Relaxed surfaces of Ta2V3Os (R-3m)

Miller indices refer to the conventional cell with roughly a = 5.1 Å, c = 12.5 Å. A slab's termination, or an adsorbate's site, needn't be the most stable one. Unless it was free, the lattice is the bulk crystal's, which may come from another functional.

A (02-21) slab (8 Os, 16 Ta and 24 V atoms), relaxed in r2SCAN:
48
Lattice="5.0378 0 0 0 16.7456 0 0 0 23.493" pbc="T T F"
Os 0 16.67 7.753
V 1.216 1.941 8.54
V 3.822 1.941 8.54
Ta 0 4.671 8.497
V 2.519 6.252 8.507
Ta 2.519 12.953 8.502
V 0 14.465 8.482
V 1.552 10.224 8.552
V 3.486 10.224 8.552
Ta 2.519 15.957 8.852
Ta 0 7.49 9.022
Os 2.519 3.86 9.493
Os 0 12.192 9.466
Ta 2.519 8.33 10.43
Ta 0 16.739 10.409
V 2.519 1.545 10.616
V 0 9.911 10.555
V 1.269 5.691 10.729
V 3.769 5.691 10.729
V 1.259 14.072 10.706
V 3.779 14.072 10.706
Ta 0 3.044 10.956
Ta 2.519 11.43 10.994
Os 2.519 15.985 11.707
Os 0 7.617 11.786
Ta 2.519 3.813 12.537
Ta 0 12.173 12.499
V 1.25 1.166 12.764
V 3.788 1.166 12.764
V 1.26 9.53 12.787
V 3.778 9.53 12.787
V 0 5.312 12.877
V 2.519 13.691 12.938
Ta 2.519 6.864 13.084
Ta 0 15.273 13.063
Os 0 2.997 14
Os 2.519 11.411 14.027
Ta 2.519 16.112 14.471
Ta 0 7.646 14.641
V 0.967 13.379 14.941
V 4.071 13.379 14.941
V 0 0.605 14.986
Ta 2.519 2.186 14.996
V 1.303 4.916 14.953
V 3.735 4.916 14.953
V 2.519 9.138 15.011
Ta 0 10.65 14.991
Os 2.519 6.933 15.74

A (02-21) slab with CO added as an adsorbate (1 C, 1 O, 8 Os, 16 Ta and 24 V atoms), relaxed in r2SCAN with the first 27 atoms held:
50
Lattice="5.0378 0 0 0 16.7456 0 0 0 23.493" pbc="T T F"
Os 0 16.67 6.503
Ta 0 4.671 7.247
V 0 14.465 7.232
V 1.216 1.941 7.29
V 3.822 1.941 7.29
V 2.519 6.252 7.257
V 1.552 10.224 7.302
V 3.486 10.224 7.302
Ta 2.519 12.953 7.252
Ta 2.519 15.957 7.602
Ta 0 7.49 7.772
Os 2.519 3.86 8.243
Os 0 12.192 8.216
Ta 2.519 8.33 9.18
Ta 0 16.739 9.159
V 0 9.911 9.305
V 2.519 1.545 9.366
V 1.269 5.691 9.479
V 3.769 5.691 9.479
V 1.259 14.072 9.456
V 3.779 14.072 9.456
Ta 0 3.044 9.706
Ta 2.519 11.43 9.744
Os 0 7.617 10.536
Os 2.519 15.985 10.457
Ta 0 12.173 11.249
Ta 2.519 3.813 11.287
V 3.827 1.169 11.545
V 1.265 9.536 11.536
V 3.784 9.537 11.549
V 1.275 1.14 11.58
V 0.022 5.309 11.619
V 2.459 13.679 11.615
Ta 0.014 15.216 11.728
Ta 2.531 6.869 11.837
Os 0.057 2.962 12.805
Os 2.394 11.431 12.765
Ta 2.614 16.05 13.27
Ta 0.029 7.669 13.39
V 3.666 13.311 13.627
V 1.331 4.911 13.712
V 3.767 4.937 13.696
V 2.554 9.154 13.745
Ta 0.02 10.702 13.729
Ta 2.673 2.285 13.756
V 0.119 0.221 13.895
C 4.344 15.128 13.86
V 0.987 14.15 14.04
Os 2.647 6.948 14.494
O 1.433 15.958 14.869

A (02-21) slab with CO added as an adsorbate (1 C, 1 O, 8 Os, 16 Ta and 24 V atoms), relaxed in r2SCAN with the first 27 atoms held:
50
Lattice="5.0378 0 0 0 16.7456 0 0 0 23.493" pbc="T T F"
Os 0 16.67 6.503
Ta 0 4.671 7.247
V 0 14.465 7.232
V 1.216 1.941 7.29
V 3.822 1.941 7.29
V 2.519 6.252 7.257
V 1.552 10.224 7.302
V 3.486 10.224 7.302
Ta 2.519 12.953 7.252
Ta 2.519 15.957 7.602
Ta 0 7.49 7.772
Os 2.519 3.86 8.243
Os 0 12.192 8.216
Ta 2.519 8.33 9.18
Ta 0 16.739 9.159
V 0 9.911 9.305
V 2.519 1.545 9.366
V 1.269 5.691 9.479
V 3.769 5.691 9.479
V 1.259 14.072 9.456
V 3.779 14.072 9.456
Ta 0 3.044 9.706
Ta 2.519 11.43 9.744
Os 0 7.617 10.536
Os 2.519 15.985 10.457
Ta 0 12.173 11.249
Ta 2.519 3.813 11.287
V 1.264 1.169 11.549
V 3.793 1.157 11.526
V 1.256 9.533 11.533
V 3.774 9.531 11.533
V 5.033 5.331 11.626
V 2.522 13.661 11.679
Ta 2.516 6.872 11.83
Ta 5.033 15.252 11.803
Os 5.02 3.018 12.752
Os 2.522 11.4 12.779
Ta 2.521 16.042 13.216
Ta 5.028 7.661 13.395
V 3.725 4.946 13.7
V 1.314 4.958 13.699
Ta 5.036 10.626 13.743
V 0.943 13.318 13.69
V 4.098 13.346 13.705
Ta 2.53 2.314 13.809
V 2.512 9.145 13.766
V 4.964 0.68 13.896
Os 2.433 6.96 14.508
C 3.314 0.534 14.828
O 1.926 0.528 14.957

A (11-23) slab (8 Os, 16 Ta and 24 V atoms), relaxed in r2SCAN:
48
Lattice="5.0455 0 0 -0.0154 16.7107 0 0 0 23.4978" pbc="T T F"
V 1.322 14.935 7.651
V 1.284 0.231 8.446
Ta 3.805 1.931 8.47
V 2.608 4.565 8.475
V 3.794 8.612 8.489
Ta 1.294 10.193 8.45
V 4.998 12.943 8.502
Os 2.459 12.952 8.59
Os 4.974 4.645 8.655
Ta 3.833 15.602 8.915
Ta 1.26 7.229 8.958
V 1.279 2.63 9.495
V 3.769 11.021 9.491
Ta 3.773 6.463 10.392
Ta 1.258 14.813 10.463
V 1.288 4.904 10.628
V 0.035 0.767 10.688
Os 2.535 0.75 10.691
V 2.532 9.131 10.667
Os 5.027 9.121 10.669
V 3.796 13.281 10.687
Ta 3.786 3.409 10.981
Ta 1.25 11.77 10.964
V 1.255 7.21 11.738
V 3.791 15.571 11.76
Ta 1.275 2.662 12.517
Ta 3.796 11.011 12.534
Os 2.526 5.32 12.807
V 5.026 5.303 12.81
V 1.25 9.5 12.811
Os 0.018 13.66 12.829
V 2.514 13.65 12.831
V 3.773 1.166 12.87
Ta 3.787 7.968 13.035
Ta 1.273 16.318 13.106
V 3.782 3.441 14.003
V 1.276 11.76 14.007
Ta 3.786 15.552 14.54
Ta 1.212 7.179 14.583
Os 0.086 1.425 14.843
Os 2.587 9.829 14.908
V 2.453 1.505 15.023
Ta 1.256 4.139 15.028
V 0.047 9.838 14.996
Ta 3.751 12.588 15.047
V 1.252 14.169 15.009
V 3.776 5.839 15.052
V 3.724 7.846 15.846

A (11-23) slab with CO added as an adsorbate (1 C, 1 O, 8 Os, 16 Ta and 24 V atoms), relaxed in r2SCAN with the first 27 atoms held:
50
Lattice="5.0455 0 0 -0.0154 16.7107 0 0 0 23.4978" pbc="T T F"
V 1.322 14.935 6.401
V 1.284 0.231 7.196
Ta 3.805 1.931 7.22
V 2.608 4.565 7.225
V 3.794 8.612 7.239
Ta 1.294 10.193 7.2
V 4.998 12.943 7.252
Os 2.459 12.952 7.34
Os 4.974 4.645 7.405
Ta 1.26 7.229 7.708
Ta 3.833 15.602 7.665
V 1.279 2.63 8.245
V 3.769 11.021 8.241
Ta 3.773 6.463 9.142
Ta 1.258 14.813 9.213
V 0.035 0.767 9.438
Os 2.535 0.75 9.441
V 1.288 4.904 9.378
V 2.532 9.131 9.417
Os 5.027 9.121 9.419
V 3.796 13.281 9.437
Ta 3.786 3.409 9.731
Ta 1.25 11.77 9.714
V 1.255 7.21 10.488
V 3.791 15.571 10.51
Ta 1.275 2.662 11.267
Ta 3.796 11.011 11.284
V 3.773 1.18 11.605
Os 2.529 5.318 11.552
V 5.027 5.302 11.557
V 1.251 9.488 11.557
Os -0.007 13.666 11.616
V 2.495 13.656 11.605
Ta 3.789 7.963 11.78
Ta 1.279 16.32 11.847
V 1.276 11.763 12.739
V 3.781 3.451 12.755
Ta 1.231 7.156 13.327
Ta 3.787 15.626 13.333
Os 0.066 1.498 13.603
Os 2.648 9.819 13.648
V 2.445 1.525 13.746
V 0.092 9.792 13.726
Ta 1.264 4.155 13.782
V 3.797 5.841 13.822
Ta 3.734 12.439 13.867
V 1.316 14.122 13.915
V 3.744 7.78 14.6
C 2.988 14.27 14.827
O 4.381 14.227 14.959
